Relaxed structures: P63/mmc Mg(0001) on P21/c ZrO2(110)

9 cells of Mg(0001) on 2 of ZrO2(110), with [1-100] along [001]; the film is strained by +4.8% and −4.0% in the plane and −0.4% along its normal. The learned potential PET-MAD placed the film on the substrate, for up to three pairs of terminations. DFT then relaxed up to 6 Å on each side of the interface, with the rest of the substrate held and the rest of the film rigid, and the same atoms of each slab alone.

The interface (Mg45O80Zr40), relaxed in r2SCAN+rVV10:
165
Lattice="5.3182 0 0 -1.6613 14.559 0 0 0 43.2" pbc="T T F"
O 2.781 4.173 6.823
O 1.95 11.453 6.823
O 0.261 4.269 6.878
O -0.569 11.549 6.878
O 3.083 7.166 6.953
O 2.252 14.445 6.953
O 1.305 0.494 7.159
Zr 1.434 2.585 7.196
O 0.474 7.774 7.159
Zr 0.604 9.865 7.196
Zr 1.537 5.926 7.323
Zr 0.707 13.206 7.323
O -0.242 2.266 8.318
O -1.073 9.546 8.318
Zr 4.104 4.085 8.45
Zr 3.273 11.365 8.45
Zr 4.939 0.221 8.604
Zr 4.108 7.501 8.604
O 2.435 2.708 8.847
O 1.604 9.987 8.847
O 0.057 5.817 8.914
O -0.774 13.097 8.914
O 2.694 5.721 9.029
O 1.864 13.001 9.029
O 3.739 0.65 10.377
O 2.908 7.93 10.377
O 1.086 0.74 10.458
O 4.097 3.644 10.548
O 0.255 8.019 10.458
O 3.266 10.924 10.548
Zr 1.443 6.253 10.689
Zr 0.613 13.533 10.689
Zr 2.371 2.401 10.893
Zr 1.54 9.68 10.893
O 1.438 4.216 11.132
O 0.607 11.496 11.132
O -0.305 5.966 11.861
O -1.136 13.246 11.861
Zr 4.959 0.512 12.17
Zr 4.128 7.791 12.17
Zr -0.304 3.964 12.362
Zr -1.135 11.244 12.362
O 2.354 6.591 12.469
O 1.523 13.871 12.469
O 0.927 2.185 12.577
O 3.587 2.24 12.63
O 0.097 9.465 12.577
O 2.756 9.519 12.63
O 3.727 4.419 14.023
O 2.897 11.699 14.023
O 1.068 4.474 14.077
O 0.238 11.753 14.077
O 4.96 0.068 14.185
O 4.129 7.347 14.185
Zr 2.3 2.695 14.291
Zr 1.469 9.974 14.291
Zr 2.355 6.147 14.484
Zr 1.524 13.427 14.484
O 2.301 0.693 14.793
O 1.47 7.972 14.793
O 0.525 2.43 15.499
O -0.305 9.709 15.499
Zr -0.359 4.255 15.808
Zr -1.19 11.535 15.808
Zr 0.526 0.428 16.001
Zr -0.304 7.708 16.001
O 3.184 3.055 16.107
O 2.354 10.335 16.107
O 0.927 5.928 16.215
O 0.097 13.208 16.215
O 3.587 5.983 16.269
O 2.756 13.263 16.269
O 1.899 0.938 17.715
O 4.558 0.883 17.662
O 1.068 8.217 17.715
O 3.727 8.162 17.662
O -0.358 3.811 17.823
O -1.189 11.09 17.823
Zr 2.3 6.438 17.93
Zr 1.469 13.717 17.93
Zr 3.185 2.611 18.122
Zr 2.355 9.89 18.122
O 2.301 4.436 18.431
O 1.47 11.716 18.431
O 0.547 6.184 19.176
O -0.285 13.458 19.161
Zr 0.471 0.725 19.426
Zr -0.374 7.989 19.443
Zr 0.551 4.155 19.622
Zr -0.293 11.441 19.618
O 3.205 6.773 19.749
O 2.373 14.044 19.732
O 1.765 2.376 19.841
O 4.426 2.453 19.904
O 0.918 9.663 19.863
O 3.577 9.74 19.904
O 1.947 4.61 21.322
O 4.6 4.648 21.287
O 3.745 11.916 21.273
O 1.06 11.879 21.372
O 0.41 0.353 21.452
O -0.465 7.708 21.501
Zr 3.191 2.894 21.615
Zr 2.334 10.183 21.591
Zr 3.204 6.342 21.814
Zr 2.376 13.607 21.758
O 3.101 0.86 22.008
O 2.233 8.177 22.018
O 1.486 2.626 22.9
Zr 0.511 4.428 22.999
Zr -0.385 11.738 23.06
Zr 1.414 0.562 23.184
Zr 0.577 7.79 23.217
O 0.707 9.958 23.154
O 1.738 6.108 23.33
O 4.18 3.183 23.365
O 3.261 10.576 23.375
O 0.96 13.395 23.424
O 4.492 6.156 23.526
O 3.638 13.489 23.494
Mg 1.978 10.301 24.9
Mg 2.329 13.712 25.053
Mg 4.135 2.527 25.246
Mg 4.223 5.917 25.527
Mg -0.828 9.099 26.228
Mg 1.522 4.179 26.307
Mg 1.7 7.449 26.316
Mg 1.506 0.95 26.361
Mg -0.224 12.191 26.352
Mg 2.41 12.198 28.136
Mg 4.232 0.873 28.401
Mg 4.405 4.086 28.387
Mg -0.633 7.329 28.706
Mg 2.178 9.075 28.774
Mg 1.682 2.534 28.897
Mg 1.933 5.774 28.867
Mg -0.399 10.607 28.904
Mg -0.152 13.826 28.888
Mg 2.381 0.836 31.355
Mg -0.168 2.454 31.355
Mg 2.602 4.071 31.355
Mg 0.054 5.689 31.355
Mg 2.824 7.307 31.355
Mg 0.276 8.924 31.355
Mg 3.046 10.542 31.355
Mg 0.498 12.16 31.355
Mg 3.268 13.777 31.355
Mg 4.229 0.915 33.94
Mg 1.681 2.533 33.94
Mg 4.451 4.151 33.94
Mg 1.903 5.768 33.94
Mg -0.645 7.386 33.94
Mg 2.125 9.004 33.94
Mg -0.424 10.621 33.94
Mg 2.346 12.239 33.94
Mg -0.202 13.857 33.94
Mg 2.377 0.837 36.545
Mg -0.172 2.455 36.545
Mg 2.598 4.072 36.545
Mg 0.05 5.69 36.545
Mg 2.82 7.308 36.545
Mg 0.272 8.925 36.545
Mg 3.042 10.543 36.545
Mg 0.494 12.161 36.545
Mg 3.264 13.778 36.545

The strained slab of P63/mmc Mg(0001) alone (Mg45), relaxed in r2SCAN+rVV10:
45
Lattice="5.3182 0 0 -1.6613 14.559 0 0 0 24" pbc="T T F"
Mg 0.812 0.996 6.753
Mg 3.582 2.614 6.753
Mg 1.033 4.231 6.753
Mg 3.803 5.849 6.754
Mg 1.254 7.466 6.752
Mg 4.025 9.084 6.754
Mg 1.476 10.702 6.754
Mg -1.071 12.32 6.753
Mg 1.698 13.937 6.753
Mg 4.267 0.92 9.401
Mg 1.719 2.538 9.401
Mg 4.489 4.156 9.402
Mg 1.941 5.773 9.402
Mg -0.607 7.391 9.402
Mg 2.163 9.009 9.401
Mg -0.386 10.626 9.402
Mg 2.384 12.244 9.401
Mg -0.164 13.862 9.402
Mg 2.398 0.842 11.998
Mg -0.15 2.459 11.998
Mg 2.62 4.077 11.998
Mg 0.071 5.695 11.998
Mg 2.841 7.312 11.998
Mg 0.293 8.93 11.998
Mg 3.063 10.548 11.998
Mg 0.515 12.165 11.998
Mg 3.285 13.783 11.998
Mg 4.247 0.921 14.582
Mg 1.699 2.539 14.582
Mg 4.469 4.156 14.582
Mg 1.92 5.774 14.582
Mg -0.628 7.392 14.582
Mg 2.142 9.009 14.582
Mg -0.406 10.627 14.582
Mg 2.364 12.245 14.582
Mg -0.184 13.862 14.582
Mg 2.394 0.843 17.187
Mg -0.154 2.46 17.187
Mg 2.616 4.078 17.187
Mg 0.068 5.696 17.187
Mg 2.838 7.313 17.187
Mg 0.289 8.931 17.187
Mg 3.059 10.549 17.187
Mg 0.511 12.166 17.187
Mg 3.281 13.784 17.187
